Relaxed surfaces of SnWO4 (Pnma)

Miller indices refer to the conventional cell with roughly a = 9.6 Å, b = 6.2 Å, c = 7.9 Å. A slab's termination, or an adsorbate's site, needn't be the most stable one. Unless it was free, the lattice is the bulk crystal's, which may come from another functional.

A (101) slab (32 O, 8 Sn and 8 W atoms), relaxed in r2SCAN:
48
Lattice="6.1638 0 0 0 12.425 0 0 0 26.1662" pbc="T T F"
Sn 1.541 8.793 7.738
O 3.101 7.328 7.785
O 6.144 7.328 7.785
O 4.623 2.731 8.537
W 4.623 7.607 8.724
O 1.541 1.754 9.147
O 4.623 9.301 9.142
O 0.073 11.632 9.269
O 3.009 11.632 9.269
Sn 1.541 4.054 9.445
W 1.541 0.107 9.779
O 1.541 8.668 9.874
O 4.623 6.662 10.212
W 4.623 2.695 10.252
Sn 4.623 11.184 10.63
O 4.623 0.996 10.84
O 3.115 3.539 10.799
O 6.13 3.539 10.799
O 1.541 5.957 10.9
W 1.541 7.634 11.349
O 1.541 0.157 11.541
O 0.064 7.921 12.319
O 3.018 7.921 12.319
Sn 4.623 6.507 12.675
Sn 1.541 1.283 13.491
O 3.146 12.295 13.847
O 6.1 12.295 13.847
O 4.623 7.633 14.625
W 4.623 0.157 14.817
O 4.623 1.834 15.267
O 1.541 6.794 15.326
O 0.033 4.252 15.367
O 3.048 4.252 15.367
Sn 1.541 9.032 15.537
W 1.541 5.096 15.914
O 1.541 1.129 15.954
O 4.623 11.548 16.293
W 4.623 7.684 16.387
Sn 4.623 3.737 16.721
O 3.155 8.584 16.897
O 6.09 8.584 16.897
O 4.623 6.037 17.019
O 1.541 10.914 17.024
W 1.541 0.184 17.442
O 1.541 5.059 17.629
O 0.019 0.462 18.382
O 3.063 0.462 18.382
Sn 4.623 11.423 18.428

A (001) slab (32 O, 8 Sn and 8 W atoms), relaxed in r2SCAN:
48
Lattice="6.1638 0 0 0 9.5701 0 0 0 30.5974" pbc="T T F"
O 0.036 3.598 7.397
O 3.046 3.598 7.397
Sn 4.623 2.447 8.274
W 1.541 3.944 8.327
O 1.541 5.58 8.967
O 4.623 6.679 9.095
O 1.541 2.825 9.686
O 4.623 3.87 9.844
W 4.623 5.595 10.419
Sn 1.541 7.217 10.728
O 3.14 1.17 11.33
O 6.106 1.17 11.33
O 3.13 5.928 11.374
O 6.116 5.928 11.374
Sn 1.541 2.477 11.945
W 4.623 0.835 12.293
O 4.623 8.735 12.856
O 1.541 7.672 12.974
O 4.623 1.932 13.667
O 1.541 0.871 13.763
W 1.541 8.77 14.342
Sn 4.623 7.119 14.695
O 0.05 3.656 15.303
O 3.032 3.656 15.303
O 0.05 8.441 15.294
O 3.032 8.441 15.294
Sn 4.623 2.334 15.903
W 1.541 3.985 16.255
O 1.541 5.656 16.834
O 4.623 6.717 16.93
O 1.541 2.887 17.623
O 4.623 3.95 17.741
W 4.623 5.62 18.304
Sn 1.541 7.262 18.652
O 3.13 1.142 19.223
O 6.116 1.142 19.223
O 3.14 5.955 19.267
O 6.106 5.955 19.267
Sn 1.541 2.432 19.869
W 4.623 0.81 20.179
O 4.623 8.655 20.753
O 1.541 7.61 20.912
O 4.623 1.894 21.503
O 1.541 0.795 21.63
Sn 4.623 7.232 22.324
W 1.541 8.729 22.27
O 0.036 8.383 23.201
O 3.046 8.383 23.201

A (102) slab (64 O, 16 Sn and 16 W atoms), relaxed in r2SCAN with the first 44 atoms held:
96
Lattice="6.1638 0 0 0 20.7157 0 0 0 31.2217" pbc="T T F"
Sn 1.541 18.173 12.011
Sn 4.623 7.657 12.077
Sn 4.623 2.794 12.84
Sn 1.541 13.31 12.774
O 0.048 4.244 12.869
O 3.034 4.244 12.869
W 4.623 16.781 12.984
W 4.623 11.637 13.071
O 4.623 9.88 13.197
O 1.541 8.852 13.475
O 3.13 12.305 13.82
O 6.116 12.305 13.82
O 4.623 18.316 13.845
O 4.623 15.449 14.137
O 1.541 17.392 14.375
O 1.541 14.524 14.667
O 0.048 20.535 14.692
O 3.034 20.535 14.692
O 4.623 3.273 15.037
O 1.541 2.245 15.315
W 1.541 0.488 15.441
W 1.541 16.06 15.528
O 3.13 7.881 15.643
O 6.116 7.881 15.643
Sn 1.541 9.331 15.672
Sn 4.623 19.531 15.738
Sn 1.541 4.468 16.435
Sn 4.623 14.668 16.5
O 0.048 16.118 16.53
O 3.034 16.118 16.53
W 4.623 7.938 16.645
W 4.623 2.795 16.731
O 4.623 1.038 16.857
O 1.541 0.01 17.136
O 3.13 3.463 17.481
O 6.116 3.463 17.481
O 4.623 9.474 17.506
O 4.623 6.606 17.798
O 1.541 8.55 18.036
O 1.541 5.682 18.328
O 0.048 11.693 18.352
O 3.034 11.693 18.352
O 4.623 15.146 18.697
O 1.541 14.118 18.976
O 0.037 17.481 7.385
O 3.045 17.481 7.385
O 4.623 0.256 7.808
W 1.541 18.155 8.109
O 1.541 19.92 8.091
O 3.098 4.873 8.29
O 6.148 4.873 8.29
Sn 4.623 16.737 8.641
Sn 1.541 6.3 8.681
Sn 1.541 1.315 9.061
W 4.623 4.884 9.262
W 4.623 20.467 9.443
O 4.623 18.654 9.549
O 1.541 17.631 9.785
O 4.623 6.409 10.121
O 3.124 0.418 10.195
O 6.121 0.418 10.195
O 4.623 3.578 10.443
O 1.541 5.551 10.689
O 1.541 2.684 11.026
O 0.066 8.585 11.021
O 3.016 8.585 11.021
O 4.623 12.119 11.417
O 1.541 11.053 11.653
W 1.541 9.312 11.775
W 1.541 4.2 11.876
O 3.138 16.741 11.961
O 6.108 16.741 11.961
W 1.541 12.339 19.13
W 1.541 7.225 19.188
O 3.132 19.711 19.259
O 6.114 19.711 19.259
Sn 1.541 0.418 19.426
Sn 4.623 10.813 19.483
Sn 4.623 5.83 19.818
Sn 1.541 16.185 19.989
O 0.029 7.234 20.173
O 3.053 7.234 20.173
W 4.623 19.763 20.272
W 4.623 14.632 20.38
O 4.623 12.868 20.453
O 1.541 11.844 20.776
O 4.623 0.557 21.081
O 3.145 15.312 21.137
O 6.1 15.312 21.137
O 4.623 18.39 21.459
O 1.541 20.295 21.607
O 1.541 17.478 22.001
W 1.541 19.018 22.827
Sn 4.623 17.653 23.442
O 0.035 19.051 23.822
O 3.046 19.051 23.822

A (100) slab (32 O, 8 Sn and 8 W atoms), relaxed in r2SCAN:
48
Lattice="6.1638 0 0 0 7.9243 0 0 0 35.5848" pbc="T T F"
O 1.541 5.009 7.632
O 1.541 2.478 8.923
W 1.541 4.257 9.162
Sn 1.541 0.597 9.895
O 0.039 4.743 10.048
O 3.043 4.743 10.048
O 3.157 1.42 11.105
O 6.088 1.42 11.105
O 4.623 6.848 11.189
Sn 4.623 4.711 11.409
W 4.623 0.604 11.755
O 1.541 7.215 12.147
O 4.623 0.604 13.512
W 1.541 6.905 13.858
O 0.039 5.996 14.273
O 3.043 5.996 14.273
O 1.541 0.489 14.782
Sn 1.541 2.651 15.181
Sn 4.623 6.658 15.544
O 4.623 4.534 16.076
O 3.13 2.102 16.514
O 6.116 2.102 16.514
O 1.541 4.59 16.906
W 4.623 3.007 16.956
W 1.541 4.917 18.628
O 4.623 3.334 18.679
O 0.048 5.823 19.071
O 3.034 5.823 19.071
O 1.541 3.391 19.508
Sn 1.541 1.267 20.041
Sn 4.623 5.274 20.404
O 4.623 7.435 20.802
O 3.121 1.928 21.312
O 6.125 1.928 21.312
W 4.623 1.019 21.727
O 1.541 7.32 22.073
O 4.623 0.709 23.438
W 1.541 7.32 23.83
Sn 1.541 3.213 24.176
O 1.541 1.076 24.396
O 0.075 6.505 24.479
O 3.007 6.505 24.479
O 3.12 3.181 25.537
O 6.125 3.181 25.537
Sn 4.623 7.327 25.69
W 4.623 3.667 26.423
O 4.623 5.446 26.661
O 4.623 2.915 27.953
